Relaxed structures: amorphous SiO2/HfO2 with an oxide layer of 75% B and 25% Ta

Each slab has the added oxide between SiO2 below and HfO2 above. Learned potentials melted, quenched and relaxed it. DFT then relaxed only its middle, for up to 12 steps.

A slab (B6Hf24O110Si24Ta2), relaxed in r2SCAN:
166
Lattice="10.5 0 0 0 10.5 0 0 0 29" pbc="T T F"
O 3.967 4.629 5.166
O 3.258 1.998 5.401
O 1.226 3.705 5.457
O 4.621 7.228 5.498
Si 2.859 3.557 5.761
O 6.643 5.344 5.829
Si 5.016 5.669 5.912
O 9.648 1.973 6.229
O 9.304 4.615 6.209
O 6.356 9.007 6.163
O 3.869 9.921 6.217
O 8.404 7.239 6.266
Si 10.417 3.417 6.439
Si 4.815 8.59 6.433
O 8.76 9.915 6.39
Si 3.644 0.997 6.647
Si 8.084 5.656 6.593
Si 7.81 8.662 6.795
Si 8.967 0.831 7.178
O 5.014 1.647 7.236
O 2.965 3.715 7.372
O 4.716 5.544 7.49
O 7.546 1.38 7.736
O 2.458 1.23 7.79
O 0.539 3.223 7.958
O 4.599 8.04 7.962
O 2.336 6.853 8.146
O 8.011 5.58 8.222
Si 2.073 2.758 8.324
Si 6.07 1.26 8.383
Si 3.93 6.607 8.388
O 7.625 8.585 8.428
O 9.85 0.458 8.472
O 5.637 10.237 8.752
O 10.43 6.488 8.946
O 0.984 8.976 9.037
Si 1.211 7.39 9.172
Si 8.999 5.987 9.466
Si 6.556 9.164 9.56
O 5.979 2.186 9.68
Si 0.119 10.182 9.708
O 2.528 3.098 9.812
O 4.093 6.217 9.941
O 9.3 4.75 10.446
O 8.434 7.196 10.355
O 7.67 9.837 10.54
O 0.801 0.886 10.56
O 1.672 7.058 10.669
O 5.791 8.303 10.768
O 10.016 9.284 10.974
Si 6.009 2.649 11.222
Si 3.028 6.379 11.164
Si 8.59 8.596 11.151
Si 2.936 3.383 11.352
O 7.135 3.789 11.397
O 4.492 3.035 11.614
Si 8.731 3.939 11.714
O 9.645 2.589 11.787
O 2.757 4.927 11.778
Si 0.517 1.717 11.948
O 6.522 1.518 12.223
O 1.862 2.572 12.228
O 3.519 7.41 12.266
Si 6.24 8.33 12.387
O 7.848 8.124 12.52
O 8.82 4.743 13.111
O 5.916 9.748 13.117
O 8.479 0.033 13.284
O 0.398 0.806 13.271
Si 6.938 0.483 13.352
O 5.513 7.286 13.418
B 4.13 7.368 13.464
Si 9.782 0.143 14.241
B 8.32 4.736 14.39
O 3.373 7.492 14.564
O 10.297 9.168 14.731
O 6.799 1.102 14.846
O 7.668 5.865 14.847
O 3.728 1.553 15.121
O 8.437 3.684 15.222
O 2.022 9.914 15.181
B 0.998 9.024 15.36
O 9.507 1.036 15.558
Hf 5.286 1.03 16.156
Ta 6.869 6.877 16.213
Hf 2.304 1.135 16.321
O 1.33 8.04 16.269
Ta 3.444 8.243 16.312
O 4.675 9.618 16.343
Hf 8.121 2.189 16.434
O 5.037 7.022 16.361
O 7.798 8.42 16.519
O 5.918 2.938 16.609
O 1.554 2.869 16.832
B 1.842 4.012 17.527
O 6.85 0.856 17.726
O 2.421 10.058 17.745
O 3.834 1.531 17.771
O 0.903 4.944 17.813
O 7.274 6.127 17.845
O 3.175 4.268 17.982
O 3.06 7.392 18.017
O 9.206 2.491 18.09
O 10.096 9.778 18.074
O 10.112 7.19 18.347
Hf 4.997 3.194 18.394
Hf 1.213 8.448 18.458
Hf 8.517 8.401 18.495
O 7.028 3.463 18.87
O 6.456 8.79 18.875
B 8.405 3.051 19.178
B 5.286 8.556 19.538
Hf 6.633 0.326 19.637
Hf 2.997 0.56 19.575
Hf 10.188 0.645 19.607
O 5.043 4.862 19.594
Hf 0.071 5.533 19.575
Hf 3.167 5.797 19.557
O 8.89 4.34 19.75
Hf 7.051 5.402 19.741
O 4.672 9.772 19.8
O 1.424 1.812 19.928
O 8.452 9.924 19.901
O 4.98 1.858 20.003
O 1.342 9.823 19.982
O 8.39 1.931 20.128
O 8.297 7.04 20.103
O 1.527 7.146 20.05
O 4.92 7.358 20.051
O 1.697 4.646 20.197
O 3.213 0.733 21.738
O 6.709 0.735 21.737
O 10.208 0.733 21.734
O 3.212 5.983 21.737
O 6.705 5.984 21.739
O 10.21 5.982 21.734
O 3.213 3.26 21.93
O 6.707 3.261 21.931
O 10.212 3.258 21.929
O 3.213 8.51 21.93
O 6.708 8.512 21.928
O 10.21 8.51 21.929
Hf 1.462 2.144 22.217
Hf 4.96 2.143 22.221
Hf 8.459 2.145 22.218
Hf 1.461 7.396 22.216
Hf 4.961 7.393 22.22
Hf 8.46 7.396 22.218
Hf 3.212 4.73 23.32
Hf 6.709 4.729 23.323
Hf 10.212 4.73 23.317
Hf 3.213 9.979 23.321
Hf 6.711 9.981 23.321
Hf 10.211 9.983 23.318
O 1.457 0.776 23.691
O 4.964 0.774 23.697
O 8.463 0.774 23.693
O 1.464 3.582 23.744
O 8.46 3.58 23.744
O 1.458 6.024 23.687
O 4.96 6.023 23.695
O 8.462 6.021 23.688
O 1.463 8.834 23.742
O 4.961 8.831 23.748
O 8.46 8.832 23.744
O 4.959 3.58 23.752

A slab (B6Hf24O110Si24Ta2), relaxed in r2SCAN:
166
Lattice="10.5 0 0 0 10.5 0 0 0 29" pbc="T T F"
O 2.502 4.258 5.06
O 5.231 5.897 5.282
O 10.445 3.09 5.478
Si 3.899 4.96 5.709
O 7.493 2.953 5.904
O 7.966 6.501 5.939
O 4.702 3.563 6.037
Si 1.437 3.488 6.073
Si 9.06 3.06 6.419
Si 6.396 6.218 6.426
O 0.376 6.528 6.452
O 2.119 2.193 6.737
O 3.147 6.063 6.682
Si 6.14 3.351 6.786
Si 9.309 6.097 6.822
O 9.16 4.525 7.063
O 5.918 7.503 7.282
O 1.319 4.409 7.433
O 6.425 4.864 7.363
Si 1.668 5.991 7.372
O 9.197 1.808 7.452
O 5.834 2.175 7.856
O 5.696 10.062 8.02
O 3.481 0.656 8.102
Si 2.323 1.757 8.289
O 9.209 6.753 8.27
Si 6.169 8.598 8.441
Si 5.029 0.92 8.52
O 7.749 8.847 8.633
O 0.892 1.212 8.811
O 10.476 8.989 8.757
Si 9.854 1.72 8.934
O 1.892 6.64 8.852
Si 9.103 8.108 9.092
O 2.876 2.603 9.545
O 9.618 3.141 9.694
O 5.481 8.084 9.799
Si 0.302 10.148 9.796
O 9.429 0.505 9.915
O 5.014 1.05 10.109
O 0.415 5.301 10.393
Si 1.794 6.115 10.402
O 9.226 7.877 10.669
Si 3.908 2.046 10.759
O 1.433 10.107 10.84
Si 9.731 4.337 10.871
O 2.924 5.093 10.884
O 5.389 5.742 11.06
O 4.767 3.28 11.229
O 8.504 5.386 11.178
Si 5.539 7.329 11.244
O 1.864 7.43 11.323
Si 4.292 4.745 11.695
Si 8.481 6.927 11.793
O 3.095 1.269 11.882
O 6.991 7.53 11.897
O 10.105 3.559 12.218
O 4.338 7.865 12.161
Si 1.948 0.22 12.331
Si 2.779 7.866 12.619
O 0.645 0.993 12.869
O 2.444 9.387 13.038
O 4.08 4.703 13.242
O 9.223 7.172 13.183
B 10.281 3.819 13.567
O 2.412 6.871 13.796
B 1.061 1.73 14.002
O 9.833 4.94 14.162
O 0.404 2.887 14.328
O 2.14 1.276 14.62
B 4.296 4.533 14.625
Si 9.583 6.471 14.633
O 4.051 3.369 15.219
O 4.781 5.646 15.24
O 0.372 7.199 15.27
Si 1.974 6.979 15.388
O 7.184 1.23 15.706
O 8.385 6.596 15.678
O 4.86 0.744 15.891
O 7.238 4.309 16.131
O 3.041 8.027 16.073
B 6.152 0.432 16.169
Hf 3.288 1.84 16.26
O 2.412 5.712 16.281
Hf 8.228 2.658 16.519
O 10.332 1.586 16.581
O 1.772 3.191 16.814
Si 7.439 5.798 16.755
Ta 4.193 6.556 16.844
B 0.403 0.354 16.939
O 9.899 3.822 16.904
O 6.135 6.724 17.029
O 6.46 9.89 16.995
B 0.455 2.844 17.106
O 10.009 9.825 17.081
O 1.741 0.271 17.238
O 8.155 5.619 18.229
O 3.783 2.49 18.28
O 4.039 5.313 18.273
O 7.931 2.754 18.441
O 4.226 7.855 18.496
O 0.518 2.674 18.644
O 0.736 7.988 18.605
O 4.121 10.37 18.605
Hf 2.466 4.085 18.734
O 0.736 5.211 18.737
O 7.801 8.219 18.681
Hf 5.839 9.273 18.749
Ta 9.496 9.172 18.83
Hf 9.509 4.213 18.999
Hf 2.349 9.452 18.985
O 8.593 0.189 19.451
O 0.507 10.262 19.561
O 6.058 0.382 19.973
Hf 4.286 1.506 19.99
Hf 7.678 6.731 20.138
Hf 7.553 1.738 20.183
O 6.057 5.628 20.209
Hf 4.345 6.585 20.178
Hf 0.808 6.693 20.164
Hf 0.859 1.562 20.267
O 2.585 5.575 20.32
O 2.59 0.44 20.42
O 2.446 2.946 20.513
O 9.408 5.609 20.459
O 5.876 2.799 20.624
O 9.455 2.777 20.627
O 2.475 8.142 20.587
O 5.935 8.144 20.575
O 9.539 8.154 20.59
O 0.718 1.729 22.267
O 4.215 1.729 22.267
O 7.717 1.731 22.266
O 0.719 6.979 22.269
O 4.216 6.979 22.27
O 7.72 6.98 22.269
O 0.723 4.256 22.464
O 4.222 4.256 22.463
O 7.722 4.258 22.461
O 0.721 9.505 22.463
O 4.221 9.505 22.463
O 7.721 9.506 22.46
Hf 2.471 3.141 22.753
Hf 5.972 3.142 22.751
Hf 9.472 3.143 22.751
Hf 2.471 8.392 22.755
Hf 5.971 8.393 22.752
Hf 9.471 8.393 22.753
Hf 7.722 0.479 23.849
Hf 0.722 0.478 23.851
Hf 4.222 0.478 23.851
Hf 0.723 5.728 23.853
Hf 4.223 5.726 23.853
Hf 7.723 5.727 23.852
O 2.468 1.771 24.226
O 5.969 1.772 24.222
O 9.469 1.772 24.222
O 2.469 7.021 24.228
O 5.969 7.022 24.225
O 9.471 7.022 24.226
O 2.474 4.579 24.278
O 5.974 4.581 24.277
O 9.473 4.581 24.277
O 2.472 9.83 24.277
O 5.973 9.831 24.276
O 9.471 9.83 24.277

A slab (B6Hf24O110Si24Ta2), relaxed in r2SCAN:
166
Lattice="10.5 0 0 0 10.5 0 0 0 29" pbc="T T F"
O 4.016 4.548 5.322
O 1.372 5.433 5.441
O 9.2 5.596 5.394
O 5.059 8.904 5.403
O 6.581 5.103 5.528
O 3.246 7.139 5.502
O 7.426 7.683 5.567
O 7.062 10.428 5.64
O 5.934 2.507 5.686
O 8.515 2.015 5.789
O 2.529 9.743 5.78
Si 2.9 5.617 5.909
O 0.161 3.307 5.962
Si 5.436 4.038 5.994
Si 7.759 6.128 5.976
O 0.315 0.647 6.092
Si 0.003 4.905 6.115
Si 3.629 8.592 6.074
Si 6.535 8.962 6.069
Si 7.073 1.446 6.22
Si 9.963 1.967 6.492
Si 1.467 10.311 6.865
O 2.956 5.472 7.535
O 5.168 4.098 7.609
O 7.894 6.068 7.587
O 0.84 8.974 7.584
O 10.377 5.223 7.714
O 3.792 8.636 7.709
O 6.391 8.9 7.708
O 7.075 1.338 7.838
O 2.117 0.875 7.939
O 9.82 1.981 8.112
O 5.305 6.587 8.068
Si 4.356 5.309 8.333
O 4.625 1.343 8.418
Si 5.158 8.145 8.451
Si 9.157 5.873 8.567
O 9.659 7.347 9.027
Si 10.485 8.735 8.964
Si 3.132 1.244 9.132
Si 6.281 1.8 9.147
O 9.459 9.991 9.093
Si 9.174 1.074 9.365
O 6.386 3.32 9.754
O 8.668 4.862 9.755
O 2.825 2.688 9.861
O 7.623 1.184 10.029
O 4.144 5.499 9.956
O 5.188 8.03 10.057
O 1.065 8.662 10.171
O 2.841 0.115 10.295
O 10.196 1.607 10.492
Si 7.389 4.321 10.617
Si 5.175 6.513 10.742
O 6.522 5.672 10.919
Si 1.868 9.629 11.172
O 4.505 1.925 11.545
Si 3.06 2.734 11.485
Si 0.251 1.409 11.983
O 7.845 3.689 12.036
O 0.768 10.369 12.11
O 1.662 2.214 12.167
O 2.845 8.778 12.157
O 5.216 9.972 12.245
O 3.265 4.101 12.34
O 4.867 7.099 12.258
Si 5.237 1.05 12.73
Si 4.358 8.672 12.657
O 6.774 1.492 12.919
O 9.553 1.897 12.94
O 7.748 7.13 13.077
Si 8.044 2.49 13.175
O 1.565 5.406 13.344
B 2.456 4.381 13.424
O 9.904 6.201 13.633
B 8.571 6.356 13.816
O 4.224 1.268 13.953
B 0.419 5.439 14.132
Hf 6.07 6.662 14.175
O 4.687 8.395 14.231
O 2.453 3.616 14.576
O 7.975 3.009 14.705
O 9.044 0.002 14.833
O 4.876 5.293 14.824
O 7.842 5.65 14.804
B 8.065 9.635 15.14
O 6.703 9.897 15.082
O 0.342 4.675 15.265
O 1.403 0.567 15.414
Hf 3.006 1.682 15.452
O 8.504 8.466 15.738
B 1.638 4.197 15.795
O 1.219 8.266 15.803
O 6.056 7.246 16.118
Ta 5.23 9.181 16.064
Hf 10.481 9.87 16.12
O 4.162 0.124 16.333
Hf 8.064 4.225 16.28
O 2.379 5.2 16.456
O 3.521 7.958 16.531
O 1.528 2.982 16.618
Hf 4.129 5.977 16.577
B 2.23 8.537 16.636
O 4.183 2.763 16.761
O 8.825 5.892 17.308
O 6.434 4.144 17.543
O 9.906 0.733 17.638
Hf 7.983 7.719 17.601
O 2.042 9.485 17.615
O 9.268 3.479 17.707
O 6.256 9.107 17.716
O 9.662 8.689 17.949
Hf 0.44 2.482 18.163
Ta 5.178 2.542 18.288
O 4.754 6.188 18.427
O 6.663 1.391 18.465
O 4.175 1.07 19.06
Hf 9.281 4.984 19.237
Hf 6.131 5.299 19.435
O 7.697 6.584 19.367
Hf 9.836 10.1 19.358
Hf 2.599 10.196 19.418
Hf 6.006 10.239 19.405
O 1.089 1.087 19.462
O 0.462 3.894 19.626
O 4.755 3.698 19.718
O 7.873 9.455 19.809
O 7.785 3.95 19.887
O 0.908 9.047 19.944
O 4.332 9.145 19.872
O 2.592 5.097 21.502
O 6.094 5.098 21.502
O 9.592 5.097 21.501
O 2.591 10.349 21.514
O 6.094 10.348 21.511
O 9.59 10.349 21.517
O 2.592 2.568 21.701
O 6.089 2.569 21.702
O 9.59 2.57 21.703
O 2.592 7.823 21.706
O 6.091 7.822 21.705
O 9.592 7.822 21.706
Hf 0.842 3.683 21.983
Hf 4.341 3.682 21.985
Hf 7.84 3.684 21.984
Hf 0.842 8.937 21.998
Hf 4.342 8.935 21.996
Hf 7.841 8.936 21.997
Hf 2.591 1.099 23.096
Hf 6.091 1.097 23.095
Hf 9.59 1.101 23.097
Hf 2.591 6.344 23.088
Hf 6.091 6.345 23.088
Hf 9.591 6.343 23.088
O 0.841 2.245 23.513
O 4.339 2.243 23.516
O 7.839 2.245 23.514
O 0.841 5.049 23.458
O 4.342 5.048 23.459
O 7.844 5.05 23.458
O 0.841 7.489 23.517
O 4.34 7.489 23.518
O 7.839 7.489 23.517
O 0.842 10.303 23.473
O 4.345 10.301 23.47
O 7.839 10.302 23.473

A slab (B6Hf24O110Si24Ta2), relaxed in r2SCAN:
166
Lattice="10.5 0 0 0 10.5 0 0 0 29" pbc="T T F"
O 6.726 3.791 5.143
O 4.233 2.712 5.213
O 1.91 1.123 5.602
O 9.252 4.657 5.639
Si 5.255 3.833 5.828
O 4.84 5.424 5.807
O 0.233 6.815 5.956
O 0.331 9.541 5.978
Si 3.357 1.663 6.129
Si 7.985 3.82 6.171
O 4.16 0.255 6.357
O 8.543 8.26 6.431
O 8.288 2.269 6.489
Si 10.364 5.351 6.594
Si 10.164 8.204 6.591
Si 1.011 0.326 6.704
O 1.026 4.237 6.737
O 6.202 9.382 6.831
O 4.175 7.852 6.963
Si 4.406 6.244 7.172
Si 4.647 9.438 7.21
O 10.489 1.35 7.409
O 2.946 2.609 7.41
O 5.408 3.419 7.425
Si 7.622 9.087 7.484
O 7.623 4.59 7.561
O 3.037 5.492 7.563
Si 8.918 1.454 7.727
Si 2.288 4.052 7.738
O 8.337 10.475 7.821
O 1.908 10.267 7.928
O 9.9 5.67 8.127
O 10.433 8.205 8.205
Si 6.268 4.406 8.414
O 5.475 5.844 8.381
O 4.267 9.809 8.751
O 7.386 8.302 8.87
O 8.599 2.178 9.125
Si 10.288 6.881 9.132
O 1.93 4.013 9.333
Si 2.765 9.947 9.3
O 6.568 3.75 9.849
O 1.028 6.537 10.043
O 2.538 8.554 10.109
Si 7.703 2.688 10.342
O 9.1 7.075 10.255
O 2.7 0.653 10.359
Si 7.824 8.053 10.368
Si 2.557 4.366 10.798
O 3.254 5.862 10.823
Si 2.245 7.164 10.885
O 7.011 1.375 10.98
O 6.442 7.549 11.03
O 3.537 3.089 11.123
O 8.252 9.451 11.089
O 8.725 3.365 11.377
Si 2.967 1.634 11.607
Si 7.454 0.101 11.877
O 1.517 4.39 12.065
B 6.102 6.99 12.21
O 1.548 1.836 12.36
O 1.831 7.506 12.415
O 6.074 9.972 12.466
O 3.997 1.042 12.707
B 8.842 3.446 12.726
O 6.977 6.149 12.796
O 4.872 7.247 12.794
O 8.312 0.636 13.149
Si 1.103 3.206 13.123
O 10.016 3.305 13.358
Si 5.113 0.243 13.511
O 7.744 3.706 13.504
Si 1.86 7.506 14.023
B 4.597 7.079 14.127
O 6.077 1.195 14.447
Ta 6.821 5.07 14.388
O 5.113 4.307 14.465
O 4.453 9.611 14.471
Si 7.655 0.643 14.648
O 1.74 3.239 14.6
O 3.313 7.026 14.577
O 1.506 8.991 14.575
O 0.712 6.542 14.689
O 5.647 6.932 15.04
O 7.576 9.625 15.185
O 8.114 6.472 15.264
B 1.934 9.844 15.548
O 8.444 1.609 15.624
O 1.408 0.545 15.763
B 4.292 9.451 15.818
O 7.014 4.212 16.116
O 9.559 4.493 16.1
Ta 9.96 6.249 16.076
Hf 7.058 8.017 16.157
Hf 5.058 3.364 16.259
Hf 1.797 2.384 16.388
O 3.04 9.452 16.355
O 3.905 1.573 16.526
O 5.324 9.37 16.729
O 9.148 8.023 16.814
O 3.143 3.889 16.861
Hf 8.426 2.964 17.009
O 10.45 2.5 17.329
O 6.417 2.241 17.484
O 0.34 6.148 17.742
O 5.106 4.798 17.818
B 9.596 8.808 17.882
O 0.39 9.2 17.924
Hf 4.424 0.375 18.084
O 6.83 7.405 18.101
O 2.005 2.446 18.679
Hf 3.535 3.778 18.868
O 7.571 4.337 18.947
O 8.706 9.15 18.864
O 8.563 2.016 18.983
O 3.083 9.944 19.145
O 4.594 2.018 19.246
Hf 6.185 5.71 19.203
Hf 0.078 2.279 19.329
O 6.09 0.058 19.352
O 2.752 5.477 19.433
Hf 6.633 2.537 19.484
Hf 0.896 5.806 19.622
Hf 6.942 8.878 19.702
Hf 1.298 9.41 19.674
O 0.234 0.482 20.195
O 0.003 4.098 20.155
O 5.28 4.132 20.229
O 5.583 7.482 20.237
O 0.404 7.629 20.211
O 1.421 2.3 21.834
O 6.67 2.303 21.833
O 1.418 5.79 21.835
O 6.669 5.793 21.835
O 1.416 9.291 21.831
O 6.666 9.296 21.83
O 4.143 2.293 22.034
O 9.391 2.294 22.028
O 4.14 5.791 22.035
O 9.391 5.793 22.031
O 4.138 9.289 22.028
O 9.389 9.294 22.022
Hf 0.004 0.544 22.314
Hf 5.252 0.541 22.315
Hf 0.007 4.043 22.318
Hf 5.257 4.043 22.322
Hf 0.003 7.543 22.314
Hf 5.252 7.54 22.317
Hf 2.668 2.29 23.421
Hf 7.918 2.292 23.418
Hf 2.667 5.788 23.423
Hf 7.918 5.793 23.42
Hf 2.666 9.287 23.419
Hf 7.918 9.293 23.414
O 1.37 0.544 23.788
O 3.811 0.535 23.841
O 6.621 0.546 23.787
O 9.063 0.541 23.839
O 1.373 4.043 23.796
O 3.816 4.038 23.847
O 6.624 4.046 23.797
O 9.066 4.041 23.841
O 1.37 7.54 23.79
O 3.811 7.54 23.845
O 6.622 7.547 23.789
O 9.063 7.546 23.84

A slab (B6Hf24O110Si24Ta2), relaxed in r2SCAN:
166
Lattice="10.5 0 0 0 10.5 0 0 0 29" pbc="T T F"
O 2.177 1.953 5.03
O 4.917 3.121 5.293
O 10.025 1.533 5.449
O 7.594 2.522 5.545
O 1.139 9.95 5.55
O 7.888 10.375 5.678
Si 1.027 1.058 5.809
Si 3.613 2.255 5.803
O 4.228 0.771 5.977
Si 8.544 1.323 6.093
Si 6.32 3.353 6.13
O 6.665 4.953 6.137
O 7.317 7.693 6.075
O 0.892 7.412 6.289
O 9.104 5.886 6.41
O 3.289 8.769 6.428
O 0.946 4.78 6.631
Si 1.653 8.799 6.598
Si 7.544 6.204 6.717
Si 7.343 9.203 6.678
Si 0.102 6.146 6.939
Si 4.272 9.977 6.947
O 3.107 3.1 7.104
O 5.803 9.532 7.069
O 1.308 1.248 7.414
O 6.145 2.661 7.608
Si 2.081 4.221 7.639
O 8.712 1.345 7.738
O 3.034 5.487 7.994
O 8.376 9.32 7.958
O 1.35 9.315 8.139
O 3.615 0.023 8.332
O 7.179 6.339 8.296
Si 2.012 0.276 8.526
O 10.498 6.438 8.519
Si 8.544 0.18 8.862
O 5.099 4.703 8.988
Si 5.863 3.265 9.087
O 1.499 3.653 9.074
Si 3.857 5.664 9.378
O 7.242 3.899 9.66
O 4.045 7.27 9.722
O 9.855 0.098 9.809
O 7.283 0.494 9.8
Si 7.216 5.539 9.769
O 1.897 0.868 9.983
O 5.119 2.164 10.017
O 1.77 7.503 10.044
Si 0.38 6.747 10.058
B 2.992 7.994 10.241
Si 1.685 4.201 10.604
O 3.134 4.943 10.639
O 8.542 5.71 10.678
O 0.582 5.341 10.83
O 6.102 6.237 10.78
O 6.327 8.913 10.959
O 3.131 9.163 10.953
O 9.948 7.647 11.057
Si 7.106 10.281 11.236
Si 2.378 0.068 11.303
Si 9.897 0.301 11.427
Si 4.927 1.84 11.608
O 9.469 1.815 11.809
O 1.585 3.143 11.82
Si 6.244 7.518 11.771
O 3.583 0.958 11.932
Si 8.986 6.646 11.94
O 8.551 9.982 11.93
O 0.891 10.419 12.037
O 6.219 0.834 12.148
O 5.026 3.18 12.413
O 7.641 7.302 12.553
O 5.036 7.678 12.821
B 1.252 2.893 13.132
Si 9.063 2.495 13.249
O 7.857 3.545 13.165
O 9.719 5.988 13.189
O 0.012 3.129 13.669
B 4.5 8.561 13.745
O 1.514 5.748 13.761
O 2.189 2.312 13.954
Hf 6.092 3.955 14.015
O 4.471 5.217 14.032
B 0.16 5.738 14.144
O 4.989 9.765 14.069
O 8.559 1.309 14.274
O 3.367 8.093 14.377
Hf 6.561 0.369 14.538
Ta 3.104 6.242 14.647
O 5.359 2.173 14.809
O 7.762 9.377 14.763
Ta 3.487 2.063 15.313
O 10.368 5.523 15.424
O 6.687 4.777 15.653
O 0.196 9.207 15.715
Hf 9.049 10.33 15.874
O 3.318 3.48 16.352
O 3.022 6.069 16.436
O 3.251 0.704 16.476
O 7.043 0.7 16.477
B 0.834 8.754 16.808
O 9.878 1.55 16.888
O 0.867 7.459 17.282
O 9.004 3.814 17.434
Hf 10.269 5.443 17.387
O 5.423 7.069 17.391
Hf 6.638 5.55 17.475
O 8.516 6.628 17.543
B 9.134 2.492 17.613
O 1.393 9.655 17.742
O 8.787 9.714 17.825
Hf 3.294 4.768 18.024
O 5.064 9.737 18.022
O 1.331 4.472 18.085
O 5.243 4.387 18.246
Hf 6.692 0.333 18.477
Hf 3.396 0.373 18.552
Hf 10.392 0.381 18.722
O 5.057 1.632 18.753
O 8.59 1.857 18.751
O 1.59 1.521 18.853
Hf 5.118 7.954 19.118
Hf 8.601 7.835 19.162
Hf 1.527 7.897 19.249
O 3.242 6.388 19.328
O 10.331 6.355 19.398
O 6.868 6.38 19.468
O 3.221 9.003 19.475
O 6.917 8.982 19.455
O 10.35 9 19.677
O 3.297 3.728 20.083
O 6.853 3.663 20.343
O 10.313 3.651 20.35
O 6.86 1.115 20.502
O 3.362 1.177 20.551
O 10.249 1.159 20.568
Hf 5.109 2.659 20.623
Hf 1.563 2.667 20.676
Hf 8.559 2.717 20.811
O 1.56 7.132 21.142
O 5.062 7.131 21.137
O 8.574 7.128 21.141
Hf 3.332 5.598 21.339
Hf 6.836 5.595 21.339
Hf 10.332 5.594 21.341
O 1.58 4.609 21.838
O 5.082 4.611 21.836
O 8.58 4.605 21.846
O 1.565 9.702 21.819
O 5.07 9.704 21.807
O 8.565 9.698 21.822
Hf 3.312 0.303 22.356
Hf 6.813 0.303 22.368
Hf 10.31 0.301 22.366
O 1.57 1.639 22.521
O 5.069 1.639 22.523
O 8.571 1.635 22.539
Hf 1.567 8.034 22.948
Hf 5.068 8.039 22.943
Hf 8.571 8.031 22.949
O 3.321 6.784 23.08
O 6.821 6.786 23.077
O 10.322 6.78 23.086
O 3.323 9.225 23.659
O 6.811 9.224 23.668
O 10.317 9.221 23.668
